Relaxed structures from a DFT study of amorphous Ru50Zr50

They can include metastable forms and reference structures, such as a clean host or a free molecule. Learned potentials proposed many of the starting structures, and made any amorphous part.

A host's cell (Ru50Zr50), relaxed in r2SCAN with forces of up to 0.22 eV/Å left:
100
Lattice="11.9121 -0.0203 0.0843 -0.0169 12.4697 -0.2058 0.0816 -0.2038 12.1944" pbc="T T T"
Ru 2.919 6.044 0.166
Zr 10.184 8.509 0.161
Zr 10.505 5.159 0.257
Ru 6.53 3.681 0.446
Ru 3.205 0.652 0.616
Zr 4.946 7.949 0.663
Zr 1.468 8.393 0.743
Ru 7.498 8.952 0.745
Zr 5.494 11.395 0.695
Zr 7.504 6.105 0.82
Zr 10.138 0.321 0.877
Zr 1.064 11.451 1.005
Ru 3.362 10.048 1.103
Ru 7.5 0.673 1.437
Ru 11.419 2.718 1.688
Zr 8.836 2.996 1.795
Zr 5.284 2.048 2.001
Zr 2.11 2.678 2.053
Zr 4.522 5.145 2.111
Zr 1.008 5.606 2.07
Ru 10.658 10.488 2.136
Ru 8.944 7.695 2.585
Zr 8.087 10.94 2.703
Ru 10.054 5.403 2.832
Ru 2.854 7.434 2.917
Ru 6.089 7.112 3.172
Zr 3.192 12.364 3.183
Zr 0.157 0.658 3.448
Zr 11.487 8.223 3.445
Ru 1.524 10.246 3.355
Zr 4.788 9.456 3.527
Ru 9.545 0.886 3.63
Ru 5.66 11.961 3.56
Zr 7.267 4.791 3.696
Ru 2.577 4.574 3.94
Ru 4.583 2.884 4.31
Zr 11.626 3.613 4.267
Zr 7.13 1.479 4.417
Ru 0.711 6.232 4.946
Zr 7.95 8.495 4.878
Zr 10.616 11.039 4.852
Ru 1.889 2.098 5.066
Zr 4.465 6.028 5.152
Ru 8.938 3.376 5.327
Zr 9.886 6.082 5.341
Zr 2.298 8.4 5.287
Ru 3.569 10.835 5.495
Ru 1.309 12.095 5.535
Ru 10.955 1.491 5.835
Ru 7.153 6.048 5.901
Ru 5.421 8.411 5.978
Ru 10.929 8.586 6.073
Zr 4.162 1.131 6.205
Zr 6.282 11.081 6.165
Ru 8.549 0.483 6.34
Zr 6.471 3.567 6.53
Zr 2.115 4.272 6.601
Ru 8.859 10.286 6.636
Ru 11.312 4.038 6.974
Zr 0.922 10.192 7.138
Ru 2.884 7.002 7.493
Ru 8.661 7.71 7.521
Ru 10.736 12.038 7.454
Zr 11.92 6.778 7.691
Zr 0.844 1.359 7.833
Ru 3.027 11.843 7.983
Ru 6.385 1.417 8.095
Ru 4.394 4.177 8.068
Zr 4.073 9.411 8.083
Zr 9.349 2.143 8.161
Zr 8.907 5.265 8.161
Zr 5.649 6.606 8.176
Ru 7.01 9.47 8.4
Ru 8.286 11.936 8.559
Zr 10.149 9.475 8.974
Zr 3.881 1.524 9.255
Ru 2.001 3.198 9.287
Ru 0.68 11.548 9.352
Zr 5.805 11.684 9.467
Zr 11.511 4.14 9.586
Zr 6.374 3.714 9.735
Zr 2.723 5.676 9.686
Zr 1.054 8.69 9.884
Ru 10.22 6.887 9.982
Ru 10.293 0.035 10.196
Zr 7.642 7.626 10.376
Ru 8.645 4.507 10.725
Ru 3.317 8.146 10.685
Zr 3.067 10.984 10.707
Ru 5.533 9.474 10.784
Zr 7.97 1.406 11.073
Ru 5.558 5.824 11.11
Ru 0.494 6.477 11.119
Zr 1.072 1.258 11.259
Ru 10.503 2.308 11.25
Zr 8.295 10.674 11.292
Ru 5.329 1.16 11.423
Ru 11.374 10.547 11.431
Zr 3.82 3.415 11.685
Ru 1.077 3.861 11.927

A host's cell (Ru50Zr50), relaxed in r2SCAN with forces of up to 0.14 eV/Å left:
100
Lattice="11.9728 0.0445 0.1348 0.0489 12.4538 0.1073 0.1389 0.1091 12.2184" pbc="T T T"
Ru 2.671 5.093 0.157
Zr 0.11 5.887 0.213
Ru 7.511 12.006 0.278
Zr 10.294 0.167 0.495
Ru 3.779 12.449 0.624
Zr 9.28 7.306 0.736
Ru 0.619 3.158 0.838
Ru 7.228 9.288 0.912
Zr 1.192 0.633 1.276
Zr 3.711 2.599 1.612
Ru 4.784 8.579 1.598
Ru 8.566 1.912 1.689
Zr 7.732 4.565 1.738
Zr 12.021 8.713 1.87
Zr 2.748 10.424 2.029
Zr 4.424 5.715 2.059
Zr 5.766 12.128 2.248
Ru 2.103 7.301 2.302
Zr 8.901 10.469 2.431
Ru 6.2 2.68 2.592
Zr 10.656 3.685 2.686
Ru 11.607 11.073 2.684
Ru 10.975 6.361 2.754
Zr 1.567 4.73 2.902
Ru 10.639 1.079 3.043
Zr 7.16 7.733 3.014
Ru 3.223 0.5 3.379
Ru 1.076 2.332 3.761
Ru 3.538 3.282 4.041
Ru 6.476 10.352 3.972
Zr 4.13 8.263 4.094
Ru 10.478 8.883 4.101
Zr 8.085 0.438 4.226
Ru 1.602 9.493 4.412
Ru 8.566 3.247 4.48
Zr 6.125 4.633 4.518
Zr 0.923 12.108 4.488
Ru 3.551 5.941 4.827
Zr 9.222 6.177 4.809
Zr 0.609 7.101 4.808
Zr 5.25 1.455 4.899
Ru 10.251 11.608 4.96
Zr 3.93 11.111 5.203
Ru 11.395 4.718 5.258
Ru 6.471 7.263 5.316
Zr 8.341 9.59 5.533
Zr 10.766 2.074 5.611
Zr 1.903 4.467 6.122
Zr 2.427 1.369 6.346
Ru 4.706 3.643 6.437
Ru 6.513 11.919 6.428
Zr 11.547 9.881 6.53
Ru 5.604 9.216 6.634
Zr 7.432 2.338 6.842
Ru 7.279 4.96 6.877
Ru 10.665 7.274 6.892
Zr 2.917 8.543 6.869
Ru 11.925 0.246 7.098
Zr 4.881 6.123 7.307
Ru 1.891 10.844 7.438
Zr 9.129 11.92 7.429
Zr 9.757 4.499 7.507
Zr 8.139 7.487 7.694
Ru 4.675 1.393 7.828
Ru 0.2 5.495 7.909
Ru 9.659 1.813 8.225
Zr 4.406 11.238 8.342
Ru 2.76 3.462 8.382
Zr 0.173 2.584 8.52
Ru 7.318 10.241 8.571
Ru 9.959 9.454 8.657
Ru 2.187 0.654 8.845
Zr 0.603 8.685 9.17
Zr 6.914 0.422 9.328
Zr 5.426 3.597 9.327
Ru 7.007 5.891 9.314
Zr 5.655 8.411 9.259
Zr 2.287 5.922 9.44
Ru 7.989 3.442 9.528
Ru 3.125 8.758 9.458
Zr 11.465 11.871 9.634
Zr 10.402 6.394 9.919
Ru 4.643 0.751 10.477
Ru 0.473 4.304 10.48
Ru 4.541 6.165 10.493
Ru 8.203 8.03 10.528
Ru 9.129 1.127 10.672
Zr 2.373 11.348 10.822
Zr 2.691 2.596 10.89
Zr 8.948 10.511 10.936
Ru 0.348 1.377 11.067
Ru 10.985 8.617 11.3
Ru 8.32 5.322 11.46
Zr 5.581 10.689 11.524
Zr 10.125 3.392 11.614
Ru 0.199 10.66 11.879
Zr 6.749 2.187 11.971
Zr 3.044 7.964 12.024
Zr 6.319 7.069 12.074
Ru 5.55 4.405 12.256

A host's cell (Ru50Zr50), relaxed in r2SCAN with forces of up to 0.17 eV/Å left:
100
Lattice="11.9785 0.0909 -0.1295 0.0924 11.9034 -0.103 -0.129 -0.1055 12.6485" pbc="T T T"
Zr 8.058 2.674 -0.109
Ru 2.724 1.265 0.214
Ru 10.501 3.52 0.249
Ru 0.868 5.04 0.65
Ru 9.871 0.645 0.689
Zr 4.412 9.209 0.932
Zr 1.167 8.16 1.026
Ru 2.137 10.802 0.988
Ru 3.385 6.507 1.109
Ru 6.46 7.281 1.067
Zr 7.489 11.614 1.118
Zr 8.771 5.349 1.253
Zr 8.855 8.579 1.397
Zr 0.266 1.494 1.603
Zr 5.572 4.843 1.635
Zr 2.857 3.367 1.812
Zr 4.258 0.399 2.171
Zr 11.041 10.499 2.203
Ru 11.095 7.181 2.319
Ru 6.069 2.435 2.614
Ru 6.542 9.668 2.618
Zr 8.966 2.194 2.81
Zr 11.483 4.29 2.779
Ru 2.783 8.779 3.111
Zr 1.919 5.951 3.227
Ru 7.478 7.018 3.524
Ru 8.962 11.203 3.456
Zr 4.917 7.256 3.611
Zr 1.768 11.371 3.639
Ru 1.457 2.315 3.753
Ru 9.389 5.589 3.844
Zr 6.671 0.528 4.246
Ru 4.318 4.543 4.167
Zr 9.44 8.46 4.434
Zr 0.558 8.385 4.518
Zr 7.022 4.322 4.661
Zr 4.5 10.355 4.655
Ru 11.473 10.737 4.836
Zr 11.177 1.463 4.907
Zr 3.879 1.858 5.014
Ru 11.743 6.136 5.072
Ru 6.808 9.351 5.155
Ru 10.247 3.849 5.315
Ru 2.93 6.866 5.438
Ru 8.497 1.705 5.676
Zr 1.391 3.95 5.824
Ru 2.37 9.711 5.895
Ru 6.307 6.68 5.959
Ru 1.449 0.655 6.159
Zr 8.925 10.948 6.22
Ru 5.641 -0.013 6.639
Zr 9.367 6.078 6.809
Zr 4.253 5.022 6.869
Ru 10.757 8.411 7.042
Zr 4.49 8.324 7.06
Zr 6.322 2.445 7.183
Ru 8.104 8.359 7.232
Zr 0.339 10.35 7.478
Ru 10.642 0.635 7.551
Ru 3.659 2.342 7.559
Ru 11.644 4.597 7.602
Zr 1.297 6.904 7.551
Zr 3.353 11.542 7.664
Zr 9.509 2.999 7.767
Ru 7.136 4.776 7.779
Zr 0.788 2.036 8.336
Ru 8.055 0.598 8.362
Zr 6.77 10.149 8.366
Ru 2.391 9.173 8.821
Ru 2.195 4.222 8.963
Zr 6.564 6.926 8.963
Ru 11.273 6.527 9.184
Ru 3.63 6.732 9.2
Zr 9.728 10.565 9.419
Ru 9.277 7.959 9.563
Zr 5.471 0.646 9.74
Zr 4.952 3.978 9.745
Ru 0.511 11.78 9.837
Ru 7.3 2.616 9.889
Ru 4.877 9.156 9.901
Ru 3.199 1.71 10.193
Zr 8.766 4.87 10.235
Zr 0.193 8.665 10.164
Ru 11.311 4.223 10.411
Zr 10.146 1.663 10.529
Zr 2.872 10.968 10.878
Zr 1.696 5.937 10.996
Ru 7.881 0.07 11.177
Ru 2.582 8.342 11.433
Zr 1.103 2.724 11.47
Zr 6.899 9.363 11.469
Zr 4.819 6.737 11.566
Ru 8.09 6.971 11.662
Ru 6.559 4.762 11.885
Ru 3.457 4.113 11.995
Ru 9.58 9.705 11.974
Zr 11.854 11.114 11.98
Zr 10.715 6.665 12.082
Ru 5.13 11.32 12.227
Zr 5.106 2.083 12.456

A host's cell (Ru50Zr50), relaxed in r2SCAN with forces of up to 0.22 eV/Å left:
100
Lattice="11.9944 0.0296 0.0868 0.0371 12.5412 0.1518 0.0894 0.1557 12.0236" pbc="T T T"
Ru 3.19 4.948 0.215
Zr 7.719 4.99 0.416
Ru 10.772 8.493 0.612
Zr 2.641 2.471 0.654
Zr 0.109 0.506 0.785
Zr 9.016 10.374 0.827
Ru 7.946 7.608 0.92
Zr 10.705 5.89 1.052
Ru 0.102 3.515 1.182
Zr 5.207 0.863 1.412
Ru 7.652 2.43 1.588
Zr 5.805 9.676 1.587
Ru 9.706 0.333 1.86
Zr 4.942 4.239 2.14
Ru 3.741 7.142 2.1
Ru 2.436 12.466 2.086
Zr 2.785 9.716 2.188
Zr 1.647 5.297 2.447
Ru 0.661 7.672 2.601
Zr 11.828 10.281 2.651
Ru 8.316 5.115 2.852
Zr 6.41 7.073 2.902
Zr 10.038 2.744 3.012
Zr 9.508 8.138 3.173
Zr 7.524 12.33 3.18
Ru 3.894 1.957 3.304
Zr 1.251 2.394 3.649
Ru 4.904 11.621 3.56
Ru 11.773 0.236 3.702
Ru 11.065 5.097 3.695
Ru 7.037 9.688 3.888
Ru 9.619 10.84 3.854
Zr 7.098 3.016 4.128
Ru 4.381 9.148 4.27
Zr 2.216 11.693 4.641
Ru 5.868 5.413 4.706
Zr 3.192 6.84 4.706
Ru 9.28 0.821 4.842
Ru 1.534 9.19 4.937
Zr 11.931 7.123 5.101
Zr 3.906 3.671 5.276
Zr 8.696 5.878 5.298
Zr 5.238 0.755 5.417
Ru 1.474 4.752 5.474
Ru 8.852 8.502 5.75
Zr 10.979 3.774 5.945
Zr 6.171 7.88 5.894
Zr 11.103 10.196 5.947
Ru 2.423 1.38 5.955
Zr 8.081 11.271 6.23
Zr 11.706 0.671 6.362
Zr 4.527 10.421 6.599
Ru 3.154 8.322 6.905
Zr 8.088 1.869 7.004
Zr 6.458 4.786 7.242
Ru 4.062 5.633 7.182
Ru 1.466 11.226 7.318
Ru 0.443 8.706 7.533
Ru 4.961 2.567 7.595
Ru 9.071 4.386 7.614
Zr 1.581 6.366 7.732
Ru 6.84 9.546 7.846
Ru 6.358 12.399 7.827
Zr 1.967 3.069 7.857
Zr 10.424 6.903 7.9
Zr 3.465 0.187 8.109
Ru 7.848 7.14 8.106
Ru 9.542 9.377 8.163
Ru 10.337 12.082 8.262
Ru 11.831 4.573 8.403
Zr 5.146 7.798 8.85
Zr 10.561 2.357 8.917
Zr 2.495 9.654 9.365
Ru 5.039 10.701 9.494
Ru 8.424 0.999 9.557
Zr 0.663 12.51 9.644
Zr 4.447 4.492 9.714
Zr 8.103 10.989 9.725
Zr 7.621 3.421 9.822
Ru 3.013 6.873 9.888
Zr 5.678 1.093 10.012
Ru 3.107 1.975 10.06
Ru 6.825 5.851 10.099
Zr 11.283 9.803 10.086
Ru 11.927 7.172 10.18
Ru 9.918 4.915 10.41
Ru 0.558 2.366 10.55
Zr 9.079 7.651 10.629
Zr 1.04 4.899 10.772
Ru 6.651 8.98 10.846
Ru 10.348 12.399 11.214
Zr 3.313 12.037 11.636
Ru 3.989 9.416 11.676
Ru 6.154 11.508 11.734
Ru 5.555 3.225 11.819
Zr 10.015 2.782 11.919
Zr 5.133 6.976 11.901
Ru 1.111 10.663 11.862
Ru 7.885 0.604 12.031
Zr 1.603 7.826 12.078
